Relaxed point defects in LaInTi2Sb2O12 (P2/c)

Each is one defect in a periodic cell, named by the atoms that it adds and removes. Nearby atoms may have rearranged, and its site needn't be the most stable one. Unless it was free, the lattice is the bulk crystal's, which may come from another functional.

One interstitial H atom (HIn4La4O48Sb8Ti8, charge +1), loosely relaxed in r2SCAN:
73
Lattice="0.1055 8.9614 -5.1899 -0.1055 8.9614 5.1899 9.6448 0 5.1275" pbc="T T T"
O 1.525 8.554 -2.471
O 1.578 11.184 -2.053
In 4.895 6.71 -1.321
Ti 2.582 9.613 -1.324
Sb 2.593 12.649 -1.286
O 3.623 8.276 -0.462
O 3.636 11.165 -0.528
O 3.619 5.126 -0.364
O 8.265 8.512 -0.23
O 1.448 9.404 0.153
O 6.104 12.791 0.284
O 1.451 3.864 0.362
O 6.109 9.647 0.394
O 1.478 12.814 0.355
O 6.107 6.758 0.455
O 1.445 6.729 0.615
O 1.467 15.674 0.597
Ti 2.512 17.202 1.144
Sb 7.183 5.294 1.199
Ti 2.621 8.277 1.213
La 9.7 10.904 1.233
Sb 2.505 5.266 1.312
Ti 7.09 8.318 1.345
In 4.854 11.185 1.262
Sb 2.539 14.204 1.318
O 8.24 6.743 1.917
O 3.581 6.74 2.062
O 3.596 9.629 2.13
O 8.226 12.839 2.14
O 3.573 15.687 2.076
O 3.773 0.575 2.173
O 3.591 3.835 2.218
O 8.224 3.879 2.151
O 3.586 12.767 2.238
O 8.234 9.407 2.379
H 4.638 0.083 2.473
O 1.421 8.522 2.741
O 6.057 5.152 2.875
O 1.408 14.044 2.946
O 6.055 14.098 2.885
O 5.919 17.337 2.938
O 6.054 2.232 3.03
O 1.418 5.089 2.963
O 6.055 8.296 2.996
O 6.064 11.189 3.055
O 1.408 11.182 3.201
Sb 7.105 3.704 3.787
La 9.662 7.033 3.82
Ti 2.567 9.615 3.773
Sb 7.138 12.664 3.793
Ti 7.052 0.674 3.943
In 4.799 6.745 3.855
Ti 7.04 9.637 3.924
Sb 2.455 12.643 3.913
O 8.165 2.237 4.492
O 8.203 11.21 4.5
O 8.162 5.104 4.747
O 3.522 8.279 4.731
O 3.524 11.177 4.669
O 8.182 14.076 4.743
O 3.536 5.135 4.821
O 8.184 8.532 4.98
O 1.36 9.412 5.351
O 6.02 12.817 5.466
O 5.996 6.759 5.647
O 6.014 9.667 5.583
Sb 7.047 5.276 6.387
In 4.768 11.257 6.411
Ti 7.006 8.317 6.494
La 9.582 10.896 6.453
O 8.088 6.733 7.123
O 8.131 9.356 7.596
La 9.54 7.045 8.974

One interstitial H atom (HIn4La4O48Sb8Ti8, charge -1), loosely relaxed in r2SCAN:
73
Lattice="0.1055 8.9614 -5.1899 -0.1055 8.9614 5.1899 9.6448 0 5.1275" pbc="T T T"
La 0.169 10.88 -3.989
O 1.469 8.517 -2.45
O 1.531 11.206 -2.088
Ti 2.618 9.618 -1.417
In 4.883 6.811 -1.325
La 0.095 6.937 -1.326
Sb 2.564 12.66 -1.338
O 3.64 11.183 -0.614
O 3.607 8.339 -0.435
O 3.573 5.448 -0.315
O 8.266 8.509 -0.228
O 1.446 9.498 0.138
O 1.563 3.925 0.31
O 1.406 12.821 0.272
O 6.126 12.784 0.293
O 6.11 9.649 0.384
O 6.109 6.773 0.477
O 1.362 6.811 0.685
O 1.389 15.63 0.665
Sb 7.166 5.298 1.212
Ti 2.547 8.377 1.218
In 4.84 11.16 1.218
Ti 2.583 17.202 1.201
In 4.839 2.166 1.33
Sb 2.493 5.355 1.309
Sb 2.505 14.182 1.271
Ti 7.107 8.334 1.353
La 0.047 10.93 1.409
O 8.227 6.748 1.941
O 3.56 12.71 1.942
O 3.57 15.676 2.038
O 3.51 6.827 2.129
O 3.592 0.574 2.165
O 3.593 3.887 2.203
O 8.243 3.911 2.183
O 3.579 9.651 2.18
O 8.223 12.807 2.174
O 8.235 9.463 2.353
O 1.3 8.655 2.685
O 1.372 5.104 2.931
O 6.069 5.157 2.906
O 6.052 14.092 2.918
O 6.067 8.298 2.995
O 1.529 13.984 2.97
O 6.053 17.26 2.983
O 6.063 2.232 3.07
O 6.059 11.17 3.068
O 1.531 11.256 3.26
Sb 7.129 3.707 3.814
Sb 7.131 12.634 3.829
Ti 7.054 0.646 3.921
In 4.792 6.751 3.859
La -0.021 7.1 3.889
Ti 2.52 9.621 3.852
Ti 7.087 9.613 3.943
Sb 2.746 12.652 3.941
H 4.405 12.545 3.99
O 8.207 2.239 4.482
O 8.189 11.184 4.574
O 3.482 5.169 4.748
O 3.474 8.193 4.738
O 8.184 5.092 4.788
O 8.165 14.065 4.766
O 8.18 8.44 4.941
O 3.311 10.902 4.999
O 1.219 9.206 5.288
O 6.017 12.778 5.528
O 6.027 9.622 5.587
O 6.002 6.727 5.664
Sb 7.062 5.263 6.433
Ti 7.021 8.296 6.509
O 8.113 6.72 7.157
O 8.12 9.417 7.555
